Relaxed structures from a DFT study of a Ge dangling bond (backed by two Ge and one O) near the interface of GeO2 on Ge(001)

They can include metastable forms and reference structures, such as a clean host or a free molecule. Learned potentials proposed many of the starting structures, and made any amorphous part.

A reaction's end (Ge124H6O63), relaxed in HSE06:
193
Lattice="11.3532 0 0 0 11.3532 0 0.4811 -0.3806 28.5721" pbc="T T T"
O 5.007 4.846 0.144
H 4.329 9.301 0.072
O 5.806 0.551 0.572
O 8.581 8.239 0.818
O 3.16 2.828 0.857
H 11.162 5.428 1.035
Ge 7.206 1.354 1.323
Ge 2.029 7.429 1.294
Ge 9.766 9.477 1.331
Ge 1.97 1.65 1.458
Ge 4.278 4.029 1.531
Ge 10.189 4.362 1.54
Ge 3.857 9.168 1.504
Ge 7.455 7.115 1.664
Ge 0.194 8.391 2.667
Ge 3.046 11.176 2.723
Ge 8.601 11.187 2.665
Ge 0.178 2.747 2.767
Ge 5.911 2.778 2.837
Ge 2.94 5.634 2.76
Ge 5.734 8.351 2.866
Ge 8.741 5.593 3.032
Ge 10.069 1.26 4.098
Ge 4.486 1.252 4.169
Ge 1.549 4.195 4.202
Ge 1.518 9.872 4.159
Ge 7.184 9.856 4.181
Ge 7.258 4.162 4.319
Ge 4.394 6.906 4.285
Ge 10.216 7.043 4.275
Ge 3.02 2.723 5.539
Ge 8.708 2.686 5.606
Ge 2.959 8.42 5.585
Ge 8.676 8.455 5.574
Ge 0.108 11.25 5.597
Ge 5.812 5.539 5.714
Ge 0.199 5.58 5.693
Ge 5.852 11.252 5.668
Ge 1.568 1.329 6.969
Ge 10.1 4.134 7.036
Ge 7.27 7.022 7.011
Ge 4.399 9.817 7.022
Ge 7.286 1.307 7.063
Ge 4.394 4.098 7.071
Ge 1.606 7.002 7.079
Ge 10.064 9.842 7.05
Ge 2.975 -0.094 8.397
Ge 0.181 2.728 8.441
Ge 8.668 5.58 8.411
Ge 5.841 8.414 8.441
Ge 8.676 -0.103 8.498
Ge 5.846 2.709 8.466
Ge 3.009 5.56 8.485
Ge 0.142 8.408 8.451
Ge 4.391 1.295 9.847
Ge 7.261 4.176 9.838
Ge 1.586 9.834 9.831
Ge 10.126 1.318 9.883
Ge 1.576 4.136 9.893
Ge 4.449 6.985 9.879
Ge 10.071 6.977 9.861
Ge 7.237 9.827 9.895
Ge 8.702 2.788 11.241
Ge 0.195 -0.128 11.274
Ge 5.771 -0.12 11.28
Ge 3.015 2.716 11.301
Ge 5.847 5.549 11.292
Ge 11.491 5.563 11.277
Ge 3.018 8.436 11.253
Ge 8.661 8.393 11.297
Ge 7.199 1.393 12.564
Ge 1.587 7.006 12.627
Ge 1.625 1.253 12.714
Ge 4.421 4.153 12.732
Ge 10.101 4.158 12.737
Ge 7.232 6.971 12.72
Ge 10.128 9.81 12.68
Ge 4.379 9.831 12.765
Ge 8.623 -0.033 13.878
Ge 5.85 2.718 14.132
Ge 11.568 2.683 14.075
Ge 2.962 5.603 14.076
Ge 8.676 5.601 14.147
Ge 5.779 8.366 14.141
Ge 11.586 8.384 14.114
Ge 2.988 -0.121 14.267
Ge 7.312 9.862 15.301
Ge 10.06 1.248 15.362
Ge 1.624 4.115 15.481
Ge 7.258 4.164 15.549
Ge 10.18 6.963 15.542
Ge 4.518 1.262 15.638
Ge 4.27 7.019 15.61
Ge 1.555 9.769 15.717
Ge 9.172 8.946 16.549
Ge 10.891 10.767 16.711
Ge 8.942 2.882 16.772
Ge 3.334 3.03 16.899
Ge 11.345 5.262 16.872
Ge 5.639 5.452 16.863
Ge 6.022 11.127 16.89
O 10.09 4.098 17.292
Ge 2.949 8.393 17.272
O 4.496 4.242 17.487
H 6.909 0.624 17.798
H 0.589 5.638 18.208
O 6.391 6.414 18.156
O 8.427 8.809 18.158
O 10.821 0.136 18.342
O 8.455 2.16 18.317
O 2.538 2.457 18.371
Ge 4.702 9.719 18.377
O 2.097 7.42 18.56
O 10.684 7.48 19.329
O 3.971 11.066 19.257
O 6.754 3.902 19.558
O 5.521 8.721 19.596
Ge 6.366 7.203 19.716
Ge 9.205 8.383 19.653
O 1.108 9.706 19.665
Ge 8.252 3.014 19.814
Ge 0.965 7.975 19.785
Ge 11.091 10.767 19.896
Ge 2.621 2.949 20.039
O 9.646 3.982 20.174
O 3.861 4.147 20.263
O 1.128 3.734 20.438
O 7.963 7.451 20.419
O 9.727 9.83 20.489
Ge 5.512 4.403 20.699
Ge 3.988 0.221 20.91
O 5.638 6.128 20.898
O 11.544 0.678 20.966
O 2.895 1.562 21.051
O 8.036 1.911 21.144
O 5.607 0.702 21.338
Ge 10.975 3.869 21.292
O 1.239 7.558 21.455
O 3.527 10.229 21.902
Ge 6.578 1.919 22.105
O 10.924 5.387 22.099
O 5.886 3.525 22.16
Ge 11.281 1.067 22.643
O 10.713 2.706 22.554
O 5.687 8.398 22.586
Ge 0.434 6.715 22.769
Ge 4.44 9.495 23.185
O 10.126 -0.049 23.255
O 3.414 2.878 23.643
O 10.45 7.529 23.599
O 1.328 0.995 23.68
O 6.98 1.541 23.739
O 7.707 6.412 23.702
Ge 6.12 7.165 23.773
O 1.719 6.27 23.866
H 3.931 3.581 24.047
O 4.676 6.142 23.97
O 3.252 8.626 24.116
O 5.061 10.815 24.141
Ge 3.192 6.939 24.549
Ge 6.58 0.114 24.645
Ge 2.113 2.249 24.605
Ge 9.24 6.711 24.596
O 7.946 10.385 24.608
Ge 9.551 -0.281 24.892
O 0.979 3.533 24.903
O 10.041 5.246 25.116
O 6.045 8.219 25.175
O 10.459 9.782 25.612
H 9.54 0.992 25.713
O 2.803 1.534 26.037
Ge 11.232 4.309 25.989
O 8.731 7.617 26.014
O 6.428 0.668 26.293
O 3.075 6.699 26.276
Ge 7.099 8.004 26.529
O 1.686 10.228 26.476
O 10.374 3.017 26.808
O 0.486 7.755 26.948
Ge 11.537 9.463 26.913
Ge 2.664 0.165 27.088
O 0.845 5.12 27.207
O 6.409 6.604 27.291
Ge 1.742 6.625 27.432
O 6.899 9.447 27.488
O 4.203 10.779 27.459
Ge 5.941 10.93 27.552
O 8.11 4.335 27.69
Ge 9.358 3.222 28.229
O 1.799 0.653 28.521
Ge 6.949 5.412 28.451
O 10.84 9.92 28.452
O 8.624 1.652 28.556

A reaction's end (Ge124H6O63), relaxed in HSE06:
193
Lattice="11.3532 0 0 0 11.3532 0 0.4811 -0.3806 28.5721" pbc="T T T"
O 5.008 4.832 0.138
H 4.316 9.301 0.071
O 5.79 0.563 0.571
O 8.577 8.239 0.815
O 3.154 2.829 0.852
H 11.151 5.428 1.023
Ge 7.195 1.357 1.324
Ge 2.022 7.432 1.308
Ge 9.76 9.477 1.332
Ge 1.966 1.651 1.455
Ge 4.274 4.027 1.529
Ge 10.183 4.364 1.542
Ge 3.851 9.17 1.505
Ge 7.451 7.116 1.666
Ge 0.187 8.396 2.672
Ge 3.043 11.179 2.722
Ge 8.596 11.19 2.661
Ge 0.176 2.748 2.763
Ge 5.907 2.781 2.84
Ge 2.94 5.634 2.76
Ge 5.731 8.355 2.864
Ge 8.739 5.597 3.034
Ge 10.067 1.263 4.093
Ge 4.484 1.253 4.168
Ge 1.549 4.195 4.199
Ge 1.517 9.877 4.158
Ge 7.183 9.858 4.178
Ge 7.257 4.165 4.319
Ge 4.394 6.908 4.282
Ge 10.213 7.045 4.276
Ge 3.021 2.725 5.535
Ge 8.711 2.691 5.603
Ge 2.96 8.423 5.582
Ge 8.675 8.459 5.571
Ge 0.109 11.256 5.594
Ge 5.813 5.544 5.712
Ge 0.202 5.582 5.686
Ge 5.853 11.255 5.664
Ge 1.57 1.333 6.965
Ge 10.106 4.14 7.032
Ge 7.273 7.026 7.007
Ge 4.4 9.82 7.017
Ge 10.065 9.847 7.044
Ge 7.289 1.311 7.056
Ge 4.396 4.101 7.064
Ge 1.608 7.003 7.072
Ge 2.978 -0.09 8.391
Ge 0.188 2.734 8.435
Ge 8.674 5.587 8.406
Ge 0.145 8.411 8.44
Ge 5.844 8.419 8.435
Ge 8.682 -0.096 8.49
Ge 5.853 2.715 8.457
Ge 3.012 5.564 8.477
Ge 4.399 1.301 9.836
Ge 7.271 4.179 9.829
Ge 1.589 9.834 9.819
Ge 10.132 1.326 9.873
Ge 1.586 4.14 9.89
Ge 4.455 6.987 9.868
Ge 10.077 6.985 9.857
Ge 7.243 9.834 9.885
Ge 8.715 2.798 11.234
Ge 3.022 8.436 11.237
Ge 0.201 -0.123 11.258
Ge 5.785 -0.106 11.27
Ge 3.034 2.72 11.296
Ge 5.856 5.553 11.279
Ge 11.495 5.566 11.268
Ge 8.667 8.408 11.29
Ge 7.213 1.404 12.56
Ge 1.595 7.01 12.611
Ge 1.63 1.257 12.695
Ge 4.445 4.153 12.729
Ge 10.108 4.164 12.735
Ge 7.246 6.971 12.703
Ge 4.386 9.838 12.738
Ge 10.129 9.832 12.674
Ge 8.634 -0.006 13.893
Ge 0.245 2.7 14.06
Ge 5.885 2.73 14.143
Ge 2.948 5.575 14.052
Ge 8.704 5.633 14.143
Ge 5.802 8.39 14.108
Ge 11.561 8.37 14.083
Ge 3.015 -0.106 14.24
Ge 7.334 9.859 15.305
Ge 10.086 1.29 15.366
Ge 1.565 4.174 15.495
Ge 4.31 6.983 15.538
Ge 4.526 1.278 15.632
Ge 7.318 4.177 15.558
Ge 10.265 6.897 15.561
Ge 1.527 9.789 15.646
Ge 9.2 8.889 16.509
Ge 10.873 10.763 16.684
Ge 9.048 2.962 16.812
Ge 3.306 3.056 16.847
Ge 6.027 -0.224 16.881
Ge 5.656 5.438 16.851
Ge 3.004 8.435 17.124
Ge 11.494 5.368 17.156
O 10.189 4.153 17.39
O 4.474 4.262 17.466
H 6.896 0.603 17.831
O 8.45 8.775 18.133
O 6.357 6.426 18.158
O 10.852 0.131 18.323
O 8.495 2.197 18.321
O 2.551 2.442 18.335
H 1.564 6.544 18.252
Ge 4.694 9.72 18.375
O 2.014 7.37 18.632
O 3.912 11.031 19.256
O 6.719 3.892 19.546
O 10.634 7.42 19.468
O 5.448 8.7 19.61
Ge 6.318 7.193 19.723
Ge 9.158 8.381 19.66
O 1.083 9.67 19.675
Ge 8.231 3.028 19.818
Ge 0.868 7.979 19.936
Ge 11.075 10.772 19.879
Ge 2.594 2.932 20
O 9.582 4.032 20.246
O 3.813 4.152 20.253
O 1.079 3.694 20.379
O 7.9 7.486 20.438
O 9.71 9.834 20.469
Ge 5.471 4.385 20.683
Ge 3.958 0.206 20.905
O 5.6 6.109 20.899
O 11.55 0.655 20.965
O 2.88 1.559 21.032
O 8.006 1.896 21.124
O 5.584 0.675 21.317
Ge 10.963 3.863 21.291
O 1.251 7.585 21.571
O 3.502 10.217 21.909
Ge 6.55 1.898 22.086
O 5.844 3.498 22.14
O 10.982 5.374 22.112
O 10.707 2.69 22.544
Ge 11.28 1.054 22.64
O 5.67 8.382 22.595
Ge 0.435 6.688 22.858
Ge 4.423 9.484 23.189
O 10.126 -0.064 23.253
O 3.397 2.878 23.634
O 10.437 7.509 23.639
O 1.33 0.985 23.671
O 6.958 1.528 23.721
O 7.698 6.406 23.726
Ge 6.114 7.164 23.794
O 1.722 6.246 23.946
H 3.929 3.565 24.044
O 4.676 6.136 24.005
O 3.241 8.614 24.128
O 5.05 10.808 24.134
Ge 6.569 0.106 24.639
Ge 2.106 2.24 24.604
Ge 9.222 6.696 24.634
Ge 3.202 6.936 24.598
O 7.939 10.382 24.599
Ge 9.545 -0.289 24.889
O 0.958 3.511 24.902
O 10.04 5.231 25.127
O 6.045 8.228 25.187
O 10.445 9.772 25.613
H 9.535 0.988 25.705
O 2.803 1.527 26.031
Ge 11.233 4.296 26.003
O 8.72 7.606 26.047
O 6.421 0.663 26.286
O 3.094 6.716 26.325
O 1.673 10.23 26.467
Ge 7.086 8.005 26.551
O 10.374 3.008 26.822
O 0.486 7.748 26.94
Ge 11.531 9.456 26.912
Ge 2.657 0.16 27.085
O 0.859 5.113 27.205
O 6.39 6.604 27.302
O 4.196 10.771 27.446
Ge 1.738 6.626 27.455
O 6.895 9.454 27.5
Ge 5.931 10.934 27.553
O 8.111 4.345 27.684
Ge 9.348 3.222 28.235
O 10.838 9.915 28.45
O 1.795 0.651 28.518
Ge 6.944 5.409 28.455
O 8.606 1.655 28.552
